Relaxed structures from a DFT study of the ligand transfer F* + Sn(acac)2 → acac* + SnF(acac), which hands acac to a top Hf atom (originally bonded to 6 F) on HfF4(100)

They can include metastable forms and reference structures, such as a clean host or a free molecule. Learned potentials proposed many of the starting structures, and made any amorphous part.

A slab (C10F128H14Hf32O4Sn), relaxed in r2SCAN+rVV10 with the first 54 atoms held:
189
Lattice="12.5099 0 0 -3.1301 12.1119 0 0 0 32.5" pbc="T T F"
F 6.862 3.337 6
F -0.847 4.198 6.009
F -0.958 9.393 6
F 3.844 10.254 6.009
F 12.185 1.041 6.611
F 3.534 3.062 6.595
F 4.365 7.097 6.611
F 8.224 9.118 6.595
F 9.27 5.714 6.898
F 1.45 11.769 6.898
F 7.005 0.626 7.086
F -0.815 6.682 7.086
F 9.272 3.13 7.294
F 1.452 9.186 7.294
Hf 7.364 2.529 7.61
Hf 10.753 4.718 7.566
Hf -0.456 8.585 7.61
Hf 2.933 10.774 7.566
F 1.586 2.205 8.095
F 6.276 8.261 8.095
F 4.196 5.037 8.199
F 8.885 11.093 8.199
F 5.468 2.561 8.308
F 10.158 8.617 8.308
F 11.482 2.902 8.389
F 3.661 8.958 8.389
Hf -0.117 1.059 8.47
Hf 3.429 3.119 8.461
Hf 4.573 7.115 8.47
Hf 8.118 9.175 8.461
F 7.421 4.031 8.985
F -0.319 5.206 9.028
F -0.399 10.087 8.985
F 4.371 11.262 9.028
F 1.973 4.347 9.243
F 6.662 10.404 9.243
F 10.512 0.708 9.254
F 3.602 1.217 9.28
F 8.157 1.512 9.276
F 6.129 6.044 9.302
F 2.691 6.764 9.254
F 8.292 7.274 9.28
F 0.337 7.568 9.277
F -1.691 12.1 9.302
F 9.638 5.04 9.384
F 1.818 11.096 9.384
F 0.243 1.979 10.409
F 4.248 3.604 10.396
Hf 7.881 5.522 10.368
Hf 1.084 5.927 10.354
F 4.932 8.034 10.41
F 8.938 9.661 10.396
Hf 0.06 11.578 10.368
Hf 5.774 11.983 10.354
F 7.156 0.313 11.419
F 6.289 4.604 11.42
F 2.781 5.405 11.41
F -0.668 6.35 11.41
F -1.535 10.645 11.41
F 7.47 11.458 11.413
F 4.671 0.4 11.498
F 2.285 0.907 11.524
F 9.428 1.509 11.529
F 8.661 3.908 11.462
F 0.608 4.204 11.45
F 9.347 6.439 11.516
F 6.977 6.983 11.519
F 1.626 7.579 11.496
F 0.848 9.983 11.467
F 5.301 10.26 11.454
F 0.005 0.388 12.348
Hf 0.914 2.277 12.336
F 2.783 3.072 12.326
Hf 4.383 4.428 12.31
Hf 5.604 8.324 12.336
Hf 9.077 10.482 12.308
F 4.688 6.45 12.353
F 7.469 9.144 12.371
F 11.419 2.566 12.72
F 3.605 8.641 12.707
F 9.847 8.623 12.74
F 5.165 2.577 12.75
F -0.27 8.126 13.041
Hf 5.952 0.713 13.112
F 7.548 2.069 13.131
Hf 9.426 2.878 13.129
F 10.349 4.746 13.072
Hf 10.66 6.765 13.114
Hf 1.608 8.916 13.119
F 2.501 10.812 13.096
F 0.903 3.623 13.93
F 5.683 4.781 13.943
F 3.166 4.859 13.943
F 5.585 9.669 13.938
F -2.121 10.814 13.922
F 4.47 11.83 13.925
F 4.002 0.513 13.967
F 9.738 0.988 14.031
F 1.618 1.227 14.026
F 8.091 4.211 14.007
F -0.221 5.796 13.971
F 8.75 6.578 14.039
F 1.907 7.029 13.978
F 6.302 7.269 14.045
F 0.252 10.211 14.032
F 7.864 10.981 13.97
F -1.67 7.557 15.023
F 6.043 1.412 15.056
F 10.176 3.198 15.063
Hf 1.466 5.276 15.099
Hf 7.143 5.688 15.12
F 2.347 9.234 15.053
Hf 6.11 11.336 15.053
Hf -0.663 11.743 15.076
F 7.034 9.746 16.018
F 0.667 0.022 16.101
F 8.295 0.784 16.126
F 2.257 3.646 16.103
F 6.754 3.862 16.147
F -0.177 4.434 16.16
F 8.89 5.186 16.234
F 2.965 6.045 16.225
F 0.564 6.847 16.192
F -1.086 10.02 16.225
F 4.543 10.467 16.173
F 1.107 11.26 16.169
F 5.438 5.975 16.301
F 2.846 1.155 16.415
F 7.56 7.226 16.392
F 10.559 0.007 16.48
Hf -0.922 8.075 16.95
Hf 6.864 1.994 16.983
Hf 10.464 4.113 16.978
F 9.566 8.476 16.97
Hf 2.65 10.138 16.972
F 3.581 8.314 17.146
F 11.513 2.285 17.196
F 4.871 2.437 17.17
F 6.194 0.051 17.332
F 8.794 2.884 17.291
F 10.893 6.135 17.303
F 0.927 9.014 17.331
Hf 12.035 0.426 17.821
Hf 7.663 8.825 17.793
Hf 2.849 2.639 17.898
Hf 4.212 6.494 17.943
F 5.836 7.886 18.029
F 9.021 10.557 18.088
F 3.752 4.476 18.162
F 1.328 1.065 18.386
F 1.338 3.597 18.592
F 2.267 6.535 18.561
F 6.625 10.227 18.631
F -1.113 8.231 18.819
F 6.904 2.081 18.869
F 10.516 4.098 18.864
F 2.786 10.127 18.863
O 5.829 5.495 18.983
F 8.345 7.924 19.326
F 11.221 0.672 19.499
F 3.585 1.971 19.513
H 0.499 10.613 19.669
H 7.628 3.973 19.838
O 4.075 7.285 19.927
H 8.561 5.478 19.968
C 6.484 5.764 20.035
C 7.682 4.937 20.335
O 1.121 8.257 20.503
H 5.395 9.711 20.543
H -0.897 10 20.534
C 5.085 7.665 20.705
C 0.121 10.375 20.663
Sn 2.062 6.417 20.823
C 6.182 6.87 20.872
C 0.958 9.286 21.249
C 4.975 9.022 21.288
H 0.116 11.273 21.276
H 7.815 4.808 21.409
H 3.94 9.319 21.437
H 6.934 7.166 21.589
H 5.555 9.121 22.204
C 1.488 9.432 22.537
O 2.692 7.391 22.693
H 1.265 10.352 23.058
C 2.315 8.51 23.183
C 2.851 8.823 24.547
H 3.942 8.857 24.499
H 2.476 9.765 24.938
H 2.592 8.01 25.228

A slab (C10F128H14Hf32O4Sn), relaxed in r2SCAN+rVV10 with the first 54 atoms held:
189
Lattice="12.5099 0 0 -3.1301 12.1119 0 0 0 32.5" pbc="T T F"
F 6.862 3.337 6
F -0.847 4.198 6.009
F -0.958 9.393 6
F 3.844 10.254 6.009
F 12.185 1.041 6.611
F 3.534 3.062 6.595
F 4.365 7.097 6.611
F 8.224 9.118 6.595
F 9.27 5.714 6.898
F 1.45 11.769 6.898
F 7.005 0.626 7.086
F -0.815 6.682 7.086
F 9.272 3.13 7.294
F 1.452 9.186 7.294
Hf 7.364 2.529 7.61
Hf 10.753 4.718 7.566
Hf -0.456 8.585 7.61
Hf 2.933 10.774 7.566
F 1.586 2.205 8.095
F 6.276 8.261 8.095
F 4.196 5.037 8.199
F 8.885 11.093 8.199
F 5.468 2.561 8.308
F 10.158 8.617 8.308
F 11.482 2.902 8.389
F 3.661 8.958 8.389
Hf -0.117 1.059 8.47
Hf 3.429 3.119 8.461
Hf 4.573 7.115 8.47
Hf 8.118 9.175 8.461
F 7.421 4.031 8.985
F -0.319 5.206 9.028
F -0.399 10.087 8.985
F 4.371 11.262 9.028
F 1.973 4.347 9.243
F 6.662 10.404 9.243
F 10.512 0.708 9.254
F 3.602 1.217 9.28
F 8.157 1.512 9.276
F 6.129 6.044 9.302
F 2.691 6.764 9.254
F 8.292 7.274 9.28
F 0.337 7.568 9.277
F -1.691 12.1 9.302
F 9.638 5.04 9.384
F 1.818 11.096 9.384
F 0.243 1.979 10.409
F 4.248 3.604 10.396
Hf 7.881 5.522 10.368
Hf 1.084 5.927 10.354
F 4.932 8.034 10.41
F 8.938 9.661 10.396
Hf 0.06 11.578 10.368
Hf 5.774 11.983 10.354
F 7.156 0.306 11.415
F 0.61 4.204 11.446
F 6.287 4.603 11.418
F 2.784 5.406 11.413
F -0.666 6.357 11.418
F -1.536 10.651 11.412
F 7.471 11.458 11.409
F 4.665 0.403 11.498
F 2.286 0.914 11.521
F 9.432 1.511 11.523
F 8.66 3.917 11.472
F 9.348 6.443 11.517
F 6.978 6.98 11.522
F 1.618 7.573 11.505
F 0.838 9.972 11.458
F 5.303 10.258 11.453
F 0.003 0.391 12.348
Hf 0.915 2.275 12.334
F 2.783 3.08 12.34
Hf 4.386 4.428 12.313
Hf 5.605 8.324 12.335
Hf 9.076 10.484 12.307
F 4.695 6.449 12.359
F 7.471 9.142 12.37
F 5.165 2.578 12.748
F 11.418 2.572 12.709
F 3.604 8.634 12.702
F 9.849 8.625 12.745
Hf 5.955 0.713 13.109
F 7.55 2.067 13.101
Hf 9.428 2.873 13.132
F 10.334 4.753 13.089
Hf 10.655 6.768 13.122
F -0.272 8.126 13.078
Hf 1.609 8.922 13.116
F 2.506 10.813 13.059
F 0.893 3.624 13.918
F 5.7 4.776 13.943
F 5.579 9.669 13.931
F -2.127 10.816 13.923
F 4.458 11.827 13.942
F 4.022 0.519 13.989
F 9.725 0.983 14.025
F 1.623 1.222 14.026
F 8.088 4.181 14.045
F 3.177 4.879 13.957
F -0.222 5.795 13.962
F 8.723 6.578 14.023
F 1.911 7.036 13.998
F 0.254 10.233 14.013
F 7.861 10.986 13.956
F 6.304 7.277 14.054
F 6.077 1.446 15.043
F 2.351 9.269 15.025
F 10.196 3.189 15.056
Hf 1.453 5.271 15.086
Hf 7.156 5.695 15.118
F -1.719 7.522 15.052
Hf 6.113 11.323 15.058
Hf -0.664 11.737 15.083
F 2.258 3.621 16.047
F 7.069 9.721 15.982
F 8.317 0.767 16.139
F -2.448 12.109 16.124
F 6.745 3.903 16.217
F -0.168 4.427 16.157
F 8.917 5.196 16.214
F 5.412 5.997 16.245
F 0.535 6.836 16.186
F -1.108 9.978 16.204
F 4.561 10.451 16.18
F 1.089 11.26 16.184
F 2.876 6.029 16.316
F 10.59 0.002 16.447
F 2.833 1.152 16.417
F 7.537 7.198 16.463
Hf 6.884 1.984 16.975
Hf 10.475 4.107 16.977
Hf -0.922 8.059 16.982
Hf 2.647 10.14 16.969
F 4.885 2.36 17.147
F 3.539 8.302 17.077
F 9.563 8.415 17.132
F 11.513 2.28 17.172
F 6.216 0.043 17.324
F 8.804 2.881 17.262
F 10.907 6.115 17.345
F 0.934 8.999 17.283
Hf 12.029 0.43 17.824
Hf 7.618 8.865 17.821
Hf 2.878 2.678 17.859
Hf 4.243 6.508 17.89
F 3.923 4.458 17.983
F 5.744 8.003 18.004
F 9.03 10.561 18.107
F 1.284 1.19 18.365
F 6.598 10.357 18.501
F 1.456 3.756 18.559
H 7.707 4.935 18.662
F 6.908 2.103 18.859
F 10.518 4.051 18.861
F 2.572 6.702 18.877
F -0.945 8.193 18.864
F 2.759 10.094 18.85
O 5.466 5.928 19.369
F 11.207 0.697 19.493
F 3.578 2.012 19.496
F 8.107 8.045 19.468
C 7.563 4.925 19.745
C 6.107 5.023 20.045
H 8.066 5.818 20.126
H 8.02 4.033 20.161
H 5.02 9.741 20.658
O 3.339 5.019 20.811
H 6.174 8.425 20.831
C 5.527 4.225 21.011
O 3.42 7.884 21.068
Sn 1.814 6.481 21.172
C 4.168 4.253 21.386
C 5.439 9.032 21.37
H 6.167 3.502 21.494
H 3.13 2.514 21.923
C 4.371 8.126 21.886
H 5.964 9.551 22.171
C 3.669 3.315 22.436
H 4.474 2.873 23.018
H 2.96 3.831 23.085
C 4.481 7.586 23.176
O 2.461 6.337 23.256
H 5.352 7.868 23.75
C 3.551 6.747 23.788
H 3.872 5.176 25.18
C 3.795 6.266 25.187
H 4.698 6.687 25.623
H 2.933 6.517 25.808

A slab (C10F128H14Hf32O4Sn), relaxed in r2SCAN+rVV10 with the first 54 atoms held:
189
Lattice="12.5099 0 0 -3.1301 12.1119 0 0 0 32.5" pbc="T T F"
F 6.862 3.337 6
F -0.847 4.198 6.009
F -0.958 9.393 6
F 3.844 10.254 6.009
F 12.185 1.041 6.611
F 3.534 3.062 6.595
F 4.365 7.097 6.611
F 8.224 9.118 6.595
F 9.27 5.714 6.898
F 1.45 11.769 6.898
F 7.005 0.626 7.086
F -0.815 6.682 7.086
F 9.272 3.13 7.294
F 1.452 9.186 7.294
Hf 7.364 2.529 7.61
Hf 10.753 4.718 7.566
Hf -0.456 8.585 7.61
Hf 2.933 10.774 7.566
F 1.586 2.205 8.095
F 6.276 8.261 8.095
F 4.196 5.037 8.199
F 8.885 11.093 8.199
F 5.468 2.561 8.308
F 10.158 8.617 8.308
F 11.482 2.902 8.389
F 3.661 8.958 8.389
Hf -0.117 1.059 8.47
Hf 3.429 3.119 8.461
Hf 4.573 7.115 8.47
Hf 8.118 9.175 8.461
F 7.421 4.031 8.985
F -0.319 5.206 9.028
F -0.399 10.087 8.985
F 4.371 11.262 9.028
F 1.973 4.347 9.243
F 6.662 10.404 9.243
F 10.512 0.708 9.254
F 3.602 1.217 9.28
F 8.157 1.512 9.276
F 6.129 6.044 9.302
F 2.691 6.764 9.254
F 8.292 7.274 9.28
F 0.337 7.568 9.277
F -1.691 12.1 9.302
F 9.638 5.04 9.384
F 1.818 11.096 9.384
F 0.243 1.979 10.409
F 4.248 3.604 10.396
Hf 7.881 5.522 10.368
Hf 1.084 5.927 10.354
F 4.932 8.034 10.41
F 8.938 9.661 10.396
Hf 0.06 11.578 10.368
Hf 5.774 11.983 10.354
F 7.152 0.326 11.408
F 6.29 4.6 11.422
F 2.78 5.401 11.411
F -0.666 6.351 11.414
F -1.535 10.647 11.407
F 7.469 11.458 11.416
F 4.67 0.402 11.493
F 2.285 0.909 11.524
F 9.423 1.509 11.529
F 8.664 3.905 11.454
F 0.611 4.202 11.451
F 9.346 6.44 11.517
F 6.977 6.98 11.521
F 1.626 7.576 11.502
F 0.844 9.983 11.47
F 5.297 10.263 11.456
F 0.003 0.389 12.349
Hf 0.914 2.274 12.337
F 2.784 3.071 12.34
Hf 4.383 4.427 12.312
F 4.688 6.447 12.345
Hf 5.604 8.324 12.334
Hf 9.08 10.483 12.306
F 7.47 9.143 12.364
F 11.419 2.571 12.713
F 3.607 8.636 12.706
F 9.848 8.627 12.738
F 5.169 2.575 12.758
F -0.271 8.128 13.049
Hf 5.958 0.707 13.104
F 7.55 2.072 13.149
Hf 9.426 2.881 13.126
F 10.348 4.751 13.072
Hf 10.654 6.771 13.121
Hf 1.611 8.917 13.122
F 2.507 10.812 13.081
F 0.894 3.619 13.93
F 5.672 4.782 13.946
F 3.159 4.874 13.946
F 5.597 9.66 13.94
F -2.108 10.816 13.919
F 4.499 11.827 13.888
F 3.997 0.508 13.957
F 9.762 0.989 14.021
F 1.611 1.225 14.034
F 8.087 4.234 13.98
F -0.226 5.796 13.968
F 8.745 6.591 14.038
F 1.9 7.037 13.997
F 6.289 7.263 14.045
F 0.265 10.206 14.049
F 7.881 10.968 13.974
F -1.682 7.558 15.036
F 2.378 9.252 15.035
Hf 6.126 11.334 15.044
F 6.047 1.355 15.061
F 10.157 3.207 15.062
Hf 1.447 5.271 15.09
Hf 7.139 5.691 15.116
Hf -0.656 11.741 15.083
F 7.033 9.754 16.041
F 8.313 0.797 16.1
F 2.263 3.647 16.088
F 6.768 3.819 16.096
F 4.545 10.512 16.148
F -2.456 12.11 16.122
F -0.187 4.423 16.156
F 8.872 5.189 16.235
F 0.545 6.818 16.201
F -1.076 10.015 16.237
F 1.13 11.285 16.172
F 5.461 5.93 16.329
F 2.919 6.045 16.262
F 2.836 1.157 16.416
F 7.559 7.255 16.37
F 10.565 0.023 16.471
Hf 6.88 1.977 16.964
Hf 10.454 4.121 16.976
Hf -0.909 8.072 16.977
Hf 2.664 10.147 16.964
F 4.883 2.399 17.118
F 3.697 8.354 17.061
F 9.585 8.471 17.074
F 11.499 2.296 17.19
F 8.8 2.876 17.295
F 10.88 6.137 17.312
F 0.966 8.993 17.252
F 6.233 0.05 17.392
Hf 12.03 0.441 17.818
Hf 7.634 8.799 17.832
Hf 2.895 2.668 17.877
Hf 4.148 6.531 17.925
F 3.943 4.476 18.095
F 5.877 7.721 18.126
F 8.949 10.573 18.123
F 1.292 1.185 18.361
F 1.487 3.731 18.61
F 6.522 10.166 18.6
F 2.426 6.795 18.697
F 2.765 10.046 18.846
F 6.868 2.203 18.852
F 10.516 4.103 18.863
F -0.96 8.232 18.851
F 8.3 7.937 19.393
F 11.216 0.722 19.493
F 3.612 1.939 19.475
Sn 7.006 4.836 19.807
O 4.737 6.292 19.89
H 2.751 7.944 20.661
O 8.415 3.687 20.905
O 5.573 3.758 20.948
H 11.049 3.099 21.031
C 4.142 6.384 21.051
H 4.316 8.474 21.247
O 7.209 6.189 21.427
C 3.546 7.708 21.372
C 9.344 4.171 21.638
C 4.647 4.046 21.759
H 3.682 2.192 21.926
C 10.462 3.23 21.943
C 4.063 5.323 21.925
H 8.444 8.484 21.974
C 9.362 5.476 22.149
C 8.31 6.387 22.06
H 10.055 2.251 22.196
H 3.153 7.743 22.386
C 4.165 2.907 22.598
H 11.108 3.593 22.739
H 10.228 5.773 22.722
C 8.401 7.712 22.746
H 3.451 5.466 22.805
H 5.018 2.395 23.044
H 7.491 7.885 23.324
H 3.46 3.218 23.366
H 9.274 7.793 23.389

A slab (C5F127H7Hf32O2), relaxed in r2SCAN+rVV10 with the first 54 atoms held:
173
Lattice="12.5099 0 0 -3.1301 12.1119 0 0 0 32.5" pbc="T T F"
F 6.862 3.337 6
F -0.847 4.198 6.009
F -0.958 9.393 6
F 3.844 10.254 6.009
F 12.185 1.041 6.611
F 3.534 3.062 6.595
F 4.365 7.097 6.611
F 8.224 9.118 6.595
F 9.27 5.714 6.898
F 1.45 11.769 6.898
F 7.005 0.626 7.086
F -0.815 6.682 7.086
F 9.272 3.13 7.294
F 1.452 9.186 7.294
Hf 7.364 2.529 7.61
Hf 10.753 4.718 7.566
Hf -0.456 8.585 7.61
Hf 2.933 10.774 7.566
F 1.586 2.205 8.095
F 6.276 8.261 8.095
F 4.196 5.037 8.199
F 8.885 11.093 8.199
F 5.468 2.561 8.308
F 10.158 8.617 8.308
F 11.482 2.902 8.389
F 3.661 8.958 8.389
Hf -0.117 1.059 8.47
Hf 3.429 3.119 8.461
Hf 4.573 7.115 8.47
Hf 8.118 9.175 8.461
F 7.421 4.031 8.985
F -0.319 5.206 9.028
F -0.399 10.087 8.985
F 4.371 11.262 9.028
F 1.973 4.347 9.243
F 6.662 10.404 9.243
F 10.512 0.708 9.254
F 3.602 1.217 9.28
F 8.157 1.512 9.276
F 6.129 6.044 9.302
F 2.691 6.764 9.254
F 8.292 7.274 9.28
F 0.337 7.568 9.277
F -1.691 12.1 9.302
F 9.638 5.04 9.384
F 1.818 11.096 9.384
F 0.243 1.979 10.409
F 4.248 3.604 10.396
Hf 7.881 5.522 10.368
Hf 1.084 5.927 10.354
F 4.932 8.034 10.41
F 8.938 9.661 10.396
Hf 0.06 11.578 10.368
Hf 5.774 11.983 10.354
F 7.16 0.3 11.425
F 0.607 4.204 11.447
F 6.286 4.601 11.407
F 2.78 5.403 11.417
F -0.667 6.362 11.409
F -1.538 10.658 11.413
F 7.469 11.458 11.411
F 4.666 0.399 11.499
F 2.29 0.924 11.517
F 9.437 1.51 11.522
F 8.664 3.915 11.47
F 9.355 6.443 11.505
F 6.98 6.981 11.52
F 1.616 7.568 11.52
F 0.835 9.972 11.466
F 5.304 10.258 11.454
F 0.004 0.391 12.345
Hf 0.917 2.276 12.332
Hf 4.388 4.43 12.312
Hf 5.603 8.327 12.335
Hf 9.071 10.485 12.311
F 2.785 3.086 12.358
F 4.692 6.451 12.351
F 7.469 9.143 12.374
F 5.167 2.575 12.735
F 11.423 2.565 12.716
F 3.602 8.634 12.708
F 9.855 8.627 12.733
Hf 5.952 0.715 13.113
F 7.553 2.058 13.103
Hf 9.433 2.865 13.131
F 10.344 4.751 13.084
Hf 10.658 6.767 13.108
F -0.268 8.126 13.086
Hf 1.61 8.926 13.131
F 2.502 10.811 13.063
F 0.898 3.625 13.921
F 5.718 4.771 13.911
F -0.207 5.794 13.941
F 5.568 9.673 13.939
F -2.132 10.818 13.922
F 4.018 0.516 13.99
F 9.708 0.971 14.033
F 1.618 1.225 14.022
F 8.101 4.18 14.02
F 3.186 4.902 13.975
F 8.721 6.585 13.987
F 1.924 7.047 14.026
F 6.306 7.283 14.038
F 0.255 10.231 14.03
F 7.85 10.983 13.968
F 4.432 11.821 13.979
F 6.064 1.47 15.039
F -1.729 7.506 15.039
F 10.198 3.178 15.054
Hf 1.443 5.272 15.083
Hf 7.18 5.695 15.09
F 2.36 9.275 15.053
Hf 6.097 11.317 15.081
Hf -0.679 11.744 15.086
F 2.278 3.645 16.046
F 7.045 9.719 16.001
F 0.668 0.011 16.119
F -0.172 4.428 16.149
F 5.396 5.979 16.146
F 8.295 0.758 16.16
F 6.759 3.919 16.18
F 8.942 5.203 16.174
F 0.512 6.843 16.169
F -1.132 9.987 16.193
F 4.536 10.423 16.226
F 1.065 11.274 16.197
F 2.824 1.166 16.411
F 2.805 6.051 16.411
F 7.533 7.187 16.435
F 7.443 12.107 16.472
Hf 6.866 2.017 16.968
Hf 10.468 4.106 16.98
Hf -0.943 8.064 16.97
Hf 2.609 10.174 17
F 4.865 2.441 17.115
F 9.548 8.422 17.086
F 11.511 2.28 17.181
F 8.79 2.89 17.248
F 6.184 0.082 17.319
F 10.906 6.115 17.346
F 3.4 8.285 17.258
F 0.896 9.011 17.275
Hf 12.026 0.427 17.838
Hf 4.309 6.513 17.808
Hf 7.634 8.844 17.829
Hf 2.862 2.679 17.868
F 5.726 8.017 17.9
F 3.843 4.504 18.073
F 9.035 10.554 18.109
F 1.29 1.173 18.373
F 1.41 3.739 18.538
F 6.623 10.303 18.569
F 6.867 2.179 18.847
F -0.994 8.211 18.847
F 10.48 4.058 18.861
F 2.635 10.187 18.881
O 5.857 5.763 18.99
F 8.079 7.881 19.399
F 11.188 0.703 19.492
F 3.603 2.039 19.484
O 3.419 6.736 19.58
H 7.39 3.941 20.178
C 5.904 5.438 20.227
H 7.992 5.573 20.441
C 7.192 4.878 20.705
C 3.621 6.216 20.759
C 4.812 5.604 21.102
H 1.628 5.81 21.288
C 2.484 6.349 21.703
H 7.192 4.697 21.776
H 2.19 7.398 21.77
H 4.925 5.248 22.115
H 2.719 5.958 22.689
